Relaxed structures: amorphous As28Ge21Sb21Se30

A learned potential made each cell by melting and quenching, and DFT then relaxed it at 0 K.

A cell of the glass, with its volume free (As27Ge21Sb21Se30), relaxed in r2SCAN+rVV10:
99
Lattice="13.9477 0 0 0 13.9477 0 0 0 13.9477" pbc="T T T"
Ge 2.383 4.175 0.026
Se 9.602 1.001 0.128
As 12.73 7.591 0.194
Sb 11.084 5.458 0.259
Se 0.28 10.758 0.44
As 4.767 4.472 0.623
As 10.442 9.401 0.67
Se 0.476 0.471 0.876
Ge 5.66 2.1 1.005
Sb 6.384 6.722 1.096
Sb 11.022 12.023 1.078
Ge 1.85 12.47 1.087
Se 2.247 7.602 1.15
As 7.948 9.75 1.269
Sb 8.243 2.841 1.532
Se 0.541 4.22 1.562
Ge 0.22 6.607 1.954
As 8.451 12.098 1.997
Sb 5.104 10.143 2.396
Ge 10.027 6.328 2.64
Se 4.097 1.603 2.748
As 11.724 2.291 2.734
Ge 13.263 0.325 2.977
As 7.762 5.36 2.977
As 2.81 11.724 3.292
Sb 4.845 7.424 3.423
Se 12.28 12.122 3.414
Sb 4.361 4.079 3.64
Sb 9.25 8.7 3.841
Sb 9.414 1.569 3.913
As 1.444 9.855 4.002
Se 13.387 7.149 4.165
Ge 11.557 5.511 4.415
Se 1.983 4.541 4.468
Sb 6.248 0.023 4.628
Se 0.862 1.061 4.61
Se 12.658 3.403 4.644
Sb 6.475 11.029 4.723
Sb 7.221 7.023 5.11
Ge 2.375 13.234 5.241
As 3.083 8.825 5.573
Se 6.749 3.349 5.737
Sb 9.596 12.472 5.708
Se 10.905 8.872 5.83
As 13.831 10.578 5.812
Ge 9.197 3.351 5.981
Se 4.21 0.467 6.184
As 10.035 5.735 6.347
As 4.496 10.621 6.481
Se 11.457 13.921 6.74
Ge 2.438 4.582 6.8
Se 7.51 13.485 6.912
As 0.869 12.503 7.023
Se 4.572 5.623 7.067
As 1.212 8.941 7.269
Sb 9.376 10.193 7.557
Se 2.134 2.383 7.746
As 5.862 9.064 7.901
As 6.48 2.924 8.138
Se 0.774 5.704 8.118
As 8.882 2.21 8.216
As 12.106 2.971 8.236
Ge 11.007 5.164 8.649
As 7.34 5.21 8.714
As 1.669 10.888 8.71
Se 11.567 10.689 8.943
Ge 11.576 13.054 8.94
Ge 0.414 3.491 8.958
Sb 4.027 7.346 8.964
Sb 3.996 12.198 9.099
Se 8.663 7.978 9.437
Se 13.594 0.086 9.855
As 9.193 4.092 9.857
Se 7.606 11.782 9.964
Se 12.185 6.755 10.072
As 5.665 10.305 10.058
Ge 11.884 1.765 10.393
Se 10.155 0.1 10.62
Sb 6.174 6.498 10.775
As 3.809 2.705 10.872
Sb 5.893 1.014 10.965
Ge 10.241 7.802 11.127
Se 1.656 8.872 11.315
Sb 2.418 13.051 11.416
Ge 0.657 3.395 11.459
Sb 0.258 11.04 11.767
As 2.015 5.419 11.916
Se 7.266 2.948 12.142
Ge 5.252 4.322 12.073
Ge 8.513 11.243 12.153
As 10.736 10.027 12.253
Se 12.413 2.97 12.374
As 2.301 2 12.738
Se 9.153 6.375 12.732
Ge 0.989 7.338 12.988
Se 6.889 9.748 13.05
Ge 5.667 0.077 13.457
Sb 3.973 11.904 13.499
Ge 8.001 13.155 13.788

A cell of the glass, with its volume free (As29Ge21Sb21Se30), relaxed in r2SCAN+rVV10:
101
Lattice="14.1289 0 0 0 14.1289 0 0 0 14.1289" pbc="T T T"
As 4.993 11.405 0.036
As 1.24 0.523 0.184
Se 0.573 7.171 0.192
As 8.325 4.489 0.489
Se 11.434 0.83 0.641
Ge 12.13 3.028 0.926
Ge 5.962 13.495 0.904
Se 9.128 6.56 1.337
Ge 2.903 11.584 1.419
As 0.373 3.174 1.666
Se 5.037 4.793 1.912
As 4.469 0.988 1.991
Ge 0.367 5.593 2.026
Sb 3.535 7.89 1.995
As 2.378 13.84 2.269
Se 9.516 9.696 2.43
Se 7.743 12.94 2.373
Sb 8.421 1.292 2.776
As 10.78 3.981 2.758
Se 12.104 6.087 2.877
Sb 12.123 9.308 2.921
As 5.999 8.107 3.054
Ge 11.028 0.399 3.167
As 2.728 10.096 3.365
As 6.9 4.86 3.507
As 2.207 6.154 3.626
Se 13.394 11.511 3.567
As 14.089 3.236 4.115
Sb 5.217 10.368 4.307
As 11.727 2.587 4.451
Se 3.853 3.04 4.717
Sb 0.688 7.972 4.812
As 8.873 9.372 4.79
As 5.868 6.57 4.978
Se 4.432 13.486 5.069
Sb 0.562 0.863 5.246
Ge 6.177 3.185 5.188
Se 7.811 1.475 5.301
Ge 11.563 6.575 5.345
As 11.169 8.997 5.477
Ge 8.12 7.18 5.84
Ge 3.137 1.155 5.977
Ge 13.164 11.69 5.957
As 9.676 5.186 6.126
As 11.166 13.185 6.131
Se 13.637 6.076 6.348
Se 1.239 12.485 6.535
As 2.358 8.821 6.738
As 4.811 9.188 6.703
Sb 6.449 12.712 6.664
Se 2.663 4.954 7.095
As 13.681 2.043 7.479
Se 6.533 3.955 7.485
As 13.26 9.782 7.517
Sb 9.618 11.406 7.497
Ge 11.982 0.35 8.049
Se 7.9 8.268 8.004
As 4.628 11.288 7.982
Se 9.99 1.671 8.125
As 10.379 5.758 8.451
Sb 1.461 10.72 8.508
Sb 3.634 1.218 8.583
Sb 1.87 6.927 8.625
Sb 4.268 4.03 8.852
Se 6.733 14.065 8.898
Ge 11.714 10.921 9.023
Ge 1.101 1.472 9.309
Ge 10.668 3.459 9.503
Sb 7.898 6.067 9.461
Se 4.23 7.386 9.673
Ge 8.504 12.621 9.674
Ge 12.159 13.086 10.124
Ge 5.186 10.383 10.294
Sb 0.642 13.119 10.333
Se 11.206 9.337 10.629
Se 8.715 3.213 10.944
Se 7.481 10.759 10.858
As 1.297 5.095 10.998
Se 0.945 8.86 11.155
As 12.246 2.548 11.319
As 0.582 2.751 11.386
Se 9.517 6.874 11.566
Sb 10.019 13.881 11.615
Sb 4.896 0.805 11.857
Sb 13.495 6.885 11.975
Sb 3.44 8.258 12.045
Se 5.192 4.439 12.104
As 4.08 12.346 12.064
Ge 12.046 10.795 12.503
Ge 9.562 4.689 12.575
Ge 1.73 12.833 12.775
As 11.981 4.363 12.947
Sb 2.88 5.517 13.09
Se 7.034 0.599 13.269
Se 10.03 11.987 13.332
Se 6.142 7.761 13.526
Sb 8.936 8.568 13.772
Sb 3.346 2.108 13.938
Ge 6.203 5.467 13.972
Se 11.643 8.822 13.991
Se 1.099 10.946 14.109

A cell of the glass, with its volume free (As27Ge21Sb21Se30), relaxed in r2SCAN+rVV10:
99
Lattice="13.9934 0 0 0 13.9934 0 0 0 13.9934" pbc="T T T"
Se 12.533 0.846 0.096
Ge 13.643 6.577 0.335
Sb 4.365 11.306 0.309
As 8.214 5.74 0.567
Sb 0.295 10.262 0.808
Se 2.34 12.97 0.87
Ge 9.936 7.498 1.032
As 8.328 9.358 1.216
Se 13.028 4.473 1.289
Se 4.684 4.601 1.594
Ge 8.203 0.076 1.782
Ge 3.339 0.972 1.821
As 6.847 7.433 1.842
Ge 7.295 2.438 1.999
As 2.918 7.617 2.007
As 0.467 8.011 2.156
Se 8.985 4.146 2.272
As 4.034 9.813 2.518
Se 6.29 12.659 2.576
Se 1.341 1.943 2.661
Sb 10.137 12.381 2.782
Sb 1.84 11.221 3.167
Se 10.653 7.483 3.286
Se 11.754 2.136 3.4
Ge 4.851 0.322 3.598
Ge 4.562 3.96 3.831
Sb 12.558 13.616 3.782
Se 0.928 5.355 3.947
Sb 8.213 6.829 4.13
As 6.26 2.216 4.288
Ge 2.219 3.382 4.362
Se 12.573 10.694 4.595
Se 5.089 6.09 4.753
Se 7.202 9.093 5.069
Se 2.139 9.313 5.066
Se 3.284 13.386 5.128
Ge 8.972 2.946 5.201
As 9.184 12.397 5.282
As 12.715 2.749 5.477
Se 11.036 4.466 5.887
Ge 0.084 9.632 6.137
Ge 0.813 6.159 6.18
Sb 10.599 10.362 6.336
As 9.513 0.535 6.418
Se 12.923 7.573 6.429
Sb 6.789 12.101 6.484
Ge 1.993 2.957 6.801
Sb 12.192 0.418 6.873
Ge 4.489 5.85 7.035
Se 7.647 3.765 7.138
Se 9.59 7.209 7.16
Ge 7.426 8.262 7.319
As 2.587 7.315 7.433
Sb 4.369 0.018 7.502
Se 4.23 3.505 7.521
As 0.319 4.436 7.816
Sb 1.473 0.609 7.904
As 7.767 0.068 8.145
Se 0.327 10.833 8.133
Se 4.079 11.46 8.055
Sb 9.745 4.783 8.272
As 6.162 6.598 8.68
As 7.963 10.253 8.651
Sb 11.811 11.675 8.729
Se 11.635 2.214 8.96
As 1.897 5.773 9.258
As 9.294 12.85 9.762
Sb 4.463 8.223 10.003
Sb 5.708 10.855 10.024
As 1.224 2.126 10.092
Se 12.514 5.698 10.217
As 5.046 1.219 10.324
Sb 0.293 7.581 10.493
Ge 3.425 3.072 10.686
As 5.175 4.849 10.675
Ge 9.046 9.144 10.726
Sb 10.238 1.135 10.8
Se 8.854 6.726 10.906
As 11.464 9.923 10.897
Sb 6.985 2.903 11.135
Se 0.222 12.747 11.085
Ge 10.926 6.123 11.931
As 1.575 0.614 12.028
Ge 12.15 13.597 12.024
As 4.071 13.85 12.09
Ge 8.784 12.147 12.207
Sb 5.405 7.011 12.448
As 1.288 6.19 12.561
Se 10.364 3.943 12.689
Sb 7.387 9.885 12.748
As 11.099 11.48 12.792
Se 2.634 3.245 13.011
Sb 12.907 3.218 13.02
Se 2.33 9.966 12.99
Se 8.041 0.14 13.374
As 11.757 7.881 13.407
Ge 2.999 7.639 13.546
Ge 4.326 1.718 13.714
As 6.204 3.283 13.86

A cell of the glass, with its volume free (As29Ge21Sb21Se30), relaxed in r2SCAN+rVV10:
101
Lattice="14.1191 0 0 0 14.1191 0 0 0 14.1191" pbc="T T T"
Se 4.939 2.684 0.008
As 2.142 8.147 0.015
Se 13.402 0.196 0.243
Ge 9.783 3.455 0.218
As 0.231 6.571 0.301
Se 10.648 11.384 0.514
Sb 3.073 1.06 0.806
As 9.574 1.102 0.942
Se 1.327 2.993 0.963
Ge 12.046 9.596 1.131
As 5.097 9.29 1.453
Se 4.166 5.657 1.598
Ge 11.884 1.24 1.758
Se 13.92 10.823 2.012
Se 10.215 4.796 2.113
Ge 1.761 9.449 2.111
Sb 6.308 2.204 2.197
Sb 12.638 3.865 2.155
As 3.612 11.105 2.195
As 6.803 12.491 2.201
As 7.224 10.091 2.55
Se 10.835 8.296 2.682
Ge 4.332 7.507 3.021
Sb 2.564 3.942 3.159
As 4.043 1.402 3.371
Se 6.524 4.563 3.424
Sb 9.233 12.427 3.437
As 0.837 6.136 3.539
Sb 0.468 13.824 3.85
As 11.872 13.935 3.787
As 2.173 8.103 4.157
Ge 11.02 10.146 4.271
As 5.551 13.14 4.28
Se 8.788 1.871 4.421
Ge 0.905 2.212 4.62
Se 6.096 7.328 4.671
Ge 6.148 9.736 4.736
As 4.098 11.149 4.667
As 12.887 3.441 4.766
As 13.259 9.047 5.008
Ge 7.708 3.813 5.355
Sb 11.084 1.558 5.684
Ge 14.097 5.479 5.75
Sb 7.804 12.966 5.927
Ge 4.769 2.386 6.045
Se 3.545 4.62 6.082
Se 0.884 12.562 6.106
Se 9.636 5.187 6.194
As 9.503 9.325 6.152
As 12.322 7.151 6.253
As 7.391 10.445 6.737
Ge 1.253 2.243 7.047
Se 4.168 8.325 7.075
Se 11.157 12.673 7.16
As 6.471 3.584 7.509
As 1.58 4.641 7.518
Sb 13.486 9.101 7.636
Sb 3.329 0.771 7.718
Ge 13.432 13.3 7.736
Sb 8.914 7.192 7.827
Ge 11.072 10.338 7.84
Se 4.807 11.936 8.076
Se 13.334 1.538 8.151
Se 8.091 1.901 8.198
Sb 2.825 10.197 8.221
Sb 6.006 6.826 8.343
Sb 10.161 3.489 8.355
Se 12.363 5.959 9.553
Sb 8.528 12.481 9.805
As 2.496 6.943 9.917
Sb 6.218 10.717 9.937
Se 13.695 12.261 9.85
As 8.843 5.124 10.049
Se 10.105 10.392 10.051
Ge 3.636 1.774 10.18
Se 4.087 4.074 10.232
Sb 1.999 12.928 10.636
Se 5.516 0.299 10.661
As 3.27 9.116 10.67
Ge 0.154 6.833 10.804
Sb 7.531 8.038 10.776
As 10.188 1.934 11.191
Sb 7.68 3.028 11.295
Ge 10.897 5.43 11.389
As 13.408 9.087 11.366
Se 1.683 1.262 11.455
Sb 3.167 5.624 12.224
Ge 1.469 9.683 12.29
As 5.121 11.089 12.328
As 0.515 5.078 12.487
Se 8.415 12.733 12.473
As 11.559 3.386 12.593
Se 5.996 7.493 12.791
Ge 10.329 0.152 12.915
Se 10.471 7.162 12.963
Se 1.576 11.963 13.007
Ge 12.211 12.557 13.042
As 7.005 9.701 13.073
Sb 5.934 13.545 13.087
Ge 12.644 8.06 13.429
Se 7.794 4.412 13.524

A cell of the glass, with its volume free (As27Ge21Sb21Se30), relaxed in r2SCAN+rVV10:
99
Lattice="14.0369 0 0 0 14.0369 0 0 0 14.0369" pbc="T T T"
As 5.777 9.164 0.069
Se 4.803 13.809 0.12
Se 9.094 0.278 0.222
Se 3.576 10.195 0.178
As 12.323 7.329 0.422
As 13.813 9.293 0.482
Se 1.073 12.759 0.567
Se 0.914 2.543 0.866
As 0.205 5.792 0.853
Se 11.466 12.092 1.245
Sb 11.579 2.558 1.567
As 5.046 2.752 1.708
Ge 3.003 13.592 1.73
Sb 7.966 6.049 1.863
As 4.131 6.703 2.157
Se 6.682 11.832 2.228
Sb 7.716 0.223 2.543
Ge 13.082 10.69 2.524
Ge 11.558 0.048 2.635
Ge 3.358 9.823 2.627
Ge 9.628 4.116 2.711
Ge 5.687 4.922 2.667
Sb 2.612 2.03 2.799
As 5.346 8.527 3.245
Se 1.486 8.473 3.386
Sb 9.399 10.867 3.377
As 2.872 12.011 3.622
Ge 2.26 6.114 3.729
Se 13.676 0.146 3.77
Sb 12.919 3.557 3.935
Se 11.182 5.522 3.908
Se 11.584 9.421 3.878
As 9.737 13.427 4.157
Se 8.309 2.961 4.437
Ge 0.371 11.868 4.393
Se 5.733 0.325 5.057
Ge 5.113 11.886 5.142
Sb 5.877 4.671 5.329
As 11.548 1.736 5.442
Sb 7.758 6.851 5.53
Se 7.754 11.069 5.726
Se 3.653 6.237 5.919
Se 13.584 7.056 5.991
Sb 4.406 8.804 6.005
As 0.02 9.427 6.269
Ge 9.751 3.189 6.392
Se 1.489 0.727 6.653
Se 10.263 9.213 6.917
Ge 13.362 1.675 7.057
Sb 9.915 5.749 7.122
Ge 6.776 0.14 7.178
Se 3.688 12.083 7.232
As 8.764 12.701 7.186
Se 0.131 3.929 7.399
As 7.925 2.235 7.885
Sb 2.427 2.831 7.893
Sb 6.4 7.713 7.908
Sb 2.095 9.232 8.01
Sb 12.38 9.79 8.393
Sb 12.897 6.947 8.504
As 6.575 4.164 8.631
Ge 8.593 9.223 8.652
Se 12.455 0.231 8.761
Sb 4.737 13.709 8.874
As 1.482 6.907 9.09
Ge 8.113 11.556 9.31
As 8.452 5.445 9.447
As 9.047 1.358 9.855
Se 11.955 3.88 9.854
Se 4.607 10.103 10.095
Ge 13.044 1.805 10.418
Ge 1.402 2.362 10.354
Ge 9.703 3.611 10.549
Se 9.865 8.249 10.491
As 5.48 2.922 10.61
As 5.995 12.026 10.561
Se 0.624 10.023 10.896
Se 9.805 12.163 10.922
As 7.05 1.154 11.293
As 0.785 7.699 11.413
As 2.312 0.463 11.528
Se 1.49 4.488 11.504
Se 4.345 6.554 11.515
Sb 6.126 8.458 11.481
Ge 10.404 10.083 11.947
As 12.514 6.817 12.015
Se 12.502 0.761 12.495
Ge 5.602 4.665 12.457
Sb 12.923 10.967 12.624
Ge 4.19 1.587 12.651
As 13.477 4.64 12.826
As 9.59 3.755 12.99
Sb 7.954 5.855 13
Ge 0.729 0.688 13.344
As 7.776 2.143 13.465
Sb 7.236 11.395 13.744
As 3.777 3.733 13.9
Sb 2.085 7.553 13.852
Se 9.145 9.586 13.961

A cell of the glass, with its volume free (As29Ge21Sb21Se30), relaxed in r2SCAN+rVV10:
101
Lattice="14.1069 0 0 0 14.1069 0 0 0 14.1069" pbc="T T T"
Se 6.191 9.278 0.052
Se 10.092 11.572 0.102
As 12.127 2.91 0.409
Ge 6.906 0.657 0.841
As 1.826 10.347 0.77
Sb 1.167 4.763 0.912
As 12.116 7.873 0.874
Se 2.458 7.041 0.973
Ge 12.262 11.574 0.988
Ge 6.683 11.402 1.127
As 9.826 2.581 1.171
As 1.467 12.788 1.174
Sb 3.446 0.565 1.379
Se 5.894 2.781 1.403
As 12.921 13.866 1.585
As 10.904 6.084 2.346
Se 9.214 7.8 2.539
As 13.749 8.513 2.602
Se 4.864 10.999 2.7
Sb 10.651 0.643 2.86
Se 7.302 13.969 3.047
Se 2.413 2.265 3.332
Se 12.232 10.316 3.347
Sb 4.39 5.465 3.478
As 1.666 12.671 3.603
Sb 4.834 13.394 3.673
Se 12.457 2.247 3.798
Sb 0.452 4.836 3.792
As 5.722 7.8 3.855
Se 8.194 4.577 4.054
Se 2.231 6.635 4.423
Sb 12.507 6.825 4.352
Ge 7.98 6.947 4.4
Ge 13.97 11.409 4.681
Sb 0.86 0.851 4.773
Se 7.415 11.354 5.746
As 5.783 2.478 5.801
As 4.093 4.252 5.833
Se 1.258 9.786 5.753
Sb 11.593 3.956 5.914
As 4.851 8.419 6.061
Sb 3.358 11.446 6.089
Ge 7.817 3.772 6.276
Se 10.949 13.376 6.338
As 9.709 2.233 6.746
Ge 12.72 11.886 6.734
Sb 8.968 7.651 6.842
Se 2.687 14.015 6.798
Ge 5.05 6.182 7.04
Ge 6.92 9.414 7.13
Sb 14.071 3.043 7.168
As 11.936 9.677 7.434
As 7.487 12.932 7.552
As 7.381 5.709 7.722
Sb 4.908 1.029 7.94
Sb 14.04 5.8 8.031
Se 11.468 5.54 8.293
Ge 9.816 12.732 8.35
Se 13.916 12.985 8.441
As 3.175 10.334 8.515
As 14.016 9.069 8.622
Se 3.233 2.766 8.957
Se 3.889 6.417 9.087
As 10.208 10.382 9.081
Ge 6.688 11.134 9.063
Sb 10.224 2.795 9.305
Se 12.898 2.1 9.388
Ge 1 11.166 9.417
Ge 7.288 4.085 9.755
Se 4.533 11.752 9.854
Ge 4.715 4.356 10.03
Se 9.907 0.244 10.108
As 1.085 5.211 10.375
Se 12.752 8.281 10.558
Se 6.295 8.023 10.727
Se 6.187 0.861 10.75
Se 9.789 7.025 10.77
Sb 2.059 0.237 10.922
Ge 7.671 6.072 11.244
Se 7.809 11.561 11.167
Ge 13.695 3.497 11.272
As 2.512 8.531 11.412
Sb 11.4 10.513 11.652
Ge 0.471 7.194 11.821
As 0.986 11.962 11.753
As 7.561 2.429 11.918
Ge 7.563 9.413 12.216
Ge 4.254 1.199 12.327
As 3.834 4.284 12.36
Sb 11.569 4.56 12.525
As 0.835 1.853 12.728
As 9.836 8.531 12.68
As 2.903 10.666 12.661
Sb 4.12 7.058 13.019
Sb 12.589 0.645 13.17
Ge 6.026 3.74 13.33
Sb 9.076 0.766 13.472
Se 7.538 5.619 13.605
Ge 13.37 6.177 13.747
Se 5.352 13.291 13.809
As 13.671 10.059 13.856
